Relaxed crystal structures

Cd4BeTe5 (R3m), relaxed in r2SCAN+rVV10:
{"group": "R3m", "cell": {"a": 4.479, "c": 55.591}, "sites": [["Be", "3a", 0, 0, 0], ["Te", "3a", 0, 0, 0.0436], ["Cd", "3a", 0, 0, 0.2013], ["Te", "3a", 0, 0, 0.2516], ["Cd", "3a", 0, 0, 0.3958], ["Te", "3a", 0, 0, 0.4461], ["Cd", "3a", 0, 0, 0.6041], ["Te", "3a", 0, 0, 0.6547], ["Cd", "3a", 0, 0, 0.7985], ["Te", "3a", 0, 0, 0.8489]]}
